Relaxed structures: P-4m2 Si3Ge(110) [diamond structure (100)] on Fd-3m Si(100)

1 cell of Si3Ge(110) on 2 of Si(100), with [001] along [001]; the film is strained by −0.7% and −1.2% in the plane and +0.9% along its normal. The learned potential PET-MAD placed the film on the substrate, for up to three pairs of terminations. DFT then relaxed up to 6 Å on each side of the interface, with the rest of the substrate held and the rest of the film rigid, and the same atoms of each slab alone.

The interface (Ge9H8Si61), relaxed in r2SCAN+rVV10:
78
Lattice="3.8403 3.8403 0 -3.8403 3.8403 0 0 0 64" pbc="T T F"
H -1.917 5.5 7.26
H 1.923 5.5 7.26
H -1.926 3.691 8.41
H 1.915 3.691 8.41
Si -1.92 2.223 8.633
Si 1.92 2.223 8.633
Si -0.001 1.895 9.925
Si -0.001 5.736 9.925
Si 0 3.818 11.281
Si 0 7.658 11.281
Si -1.921 3.842 12.637
Si 1.92 3.842 12.637
Si -1.92 1.92 13.992
Si 1.92 1.92 13.992
Si 0 1.92 15.35
Si 0 5.76 15.35
Si 0 0 16.707
Si 0 3.84 16.707
Si -1.92 3.84 18.065
Si 1.92 3.84 18.065
Si -1.92 1.92 19.423
Si 1.92 1.92 19.423
Si 0 1.92 20.78
Si 0 5.76 20.78
Si 0 0 22.138
Si 0 3.84 22.138
Si -1.92 3.84 23.496
Si 1.92 3.84 23.496
Si -1.92 1.92 24.854
Si 1.92 1.92 24.854
Si 0.019 1.917 26.231
Si -0.025 5.75 26.2
Si -0.024 3.861 27.592
Si -0.026 7.643 27.575
Si -1.963 3.641 28.948
Si 1.897 4 28.956
Si -1.723 5.735 29.816
Si -1.606 1.906 30.719
Si -0.079 5.68 31.369
Si -0.639 3.643 32.404
Ge 3.206 3.934 32.398
Si 1.27 3.655 33.79
Si -2.532 3.873 33.797
Ge 1.26 5.682 35.106
Si 1.326 1.846 35.263
Si -0.642 1.868 36.544
Si -0.608 5.662 36.583
Ge 3.213 3.766 37.936
Si -0.626 3.764 37.956
Si 1.282 3.734 39.326
Si -2.535 3.795 39.325
Si 1.294 1.844 40.716
Ge 1.293 5.686 40.696
Si -0.615 1.874 42.085
Si -0.638 5.654 42.086
Si -0.626 3.764 43.475
Ge 3.213 3.766 43.455
Si 1.282 3.734 44.845
Si -2.535 3.795 44.844
Si 1.294 1.844 46.235
Ge 1.293 5.686 46.215
Si -0.615 1.874 47.604
Si -0.638 5.654 47.605
Si -0.626 3.764 48.994
Ge 3.213 3.766 48.974
Si 1.273 3.747 50.359
Si -2.525 3.786 50.366
Si 1.297 1.853 51.732
Ge 1.297 5.679 51.748
Si -0.59 1.848 53.123
Si -0.655 5.683 53.121
Si -0.675 3.765 54.448
Ge 3.316 3.764 54.504
H 0.495 3.795 55.356
H 2.146 3.802 55.479
Si -2.478 3.728 55.879
H -2.475 2.507 56.727
H -2.476 4.923 56.765

The strained slab of P-4m2 Si3Ge(110) [diamond structure (100)] alone (Ge9H4Si27), relaxed in r2SCAN+rVV10:
40
Lattice="3.8403 3.8403 0 -3.8403 3.8403 0 0 0 38.4" pbc="T T F"
Ge 3.177 3.727 6.91
Si -0.643 2.615 7.179
Si -0.684 4.824 7.179
Si 1.274 3.683 8.501
Si -2.601 3.763 8.5
Si 1.257 1.802 9.943
Ge 1.255 5.643 9.921
Si -0.648 1.823 11.31
Si -0.681 5.621 11.312
Si -0.665 3.721 12.704
Ge 3.174 3.722 12.684
Si 1.244 3.691 14.075
Si -2.574 3.751 14.073
Ge 1.254 5.642 15.444
Si 1.255 1.801 15.464
Si -0.654 1.831 16.833
Si -0.676 5.611 16.834
Si -0.665 3.721 18.223
Ge 3.174 3.722 18.203
Si 1.244 3.691 19.594
Si -2.574 3.751 19.592
Si 1.255 1.801 20.983
Ge 1.254 5.642 20.963
Si -0.654 1.831 22.352
Si -0.676 5.611 22.353
Si -0.665 3.721 23.742
Ge 3.174 3.722 23.722
Si -2.563 3.743 25.114
Si 1.234 3.704 25.107
Si 1.258 1.81 26.48
Ge 1.258 5.636 26.496
Si -0.628 1.805 27.871
Si -0.694 5.64 27.869
Si -0.714 3.722 29.197
Ge 3.277 3.72 29.252
H 0.456 3.752 30.104
H 2.107 3.759 30.227
Si -2.517 3.685 30.628
H -2.515 4.88 31.513
H 1.327 6.304 31.476
